Relaxed structures: Ti2CdN2

In Ti2CdN2 at 10 GPa, every N atom was replaced by C or P. Each began in the structure of Ti2CdN2, and the atoms and the lattice relaxed at 10 GPa within its symmetry.

Ti2CdC2 (P4mm), at 10 GPa, relaxed in PBEsol (VASP):
{"group": "P4mm", "cell": {"a": 3.892, "c": 4.847}, "sites": [["C", "1a", 0, 0, 0.9968], ["C", "1b", 0.5, 0.5, 0.7346], ["Cd", "1b", 0.5, 0.5, 0.3022], ["Ti", "2c", 0, 0.5, 0.8641]]}

Ti2CdP2 (P4mm), at 10 GPa, relaxed in PBEsol (VASP):
{"group": "P4mm", "cell": {"a": 3.941, "c": 5.855}, "sites": [["Cd", "1b", 0.5, 0.5, 0.2384], ["P", "1a", 0, 0, 0.1222], ["P", "1b", 0.5, 0.5, 0.6455], ["Ti", "2c", 0, 0.5, 0.8779]]}
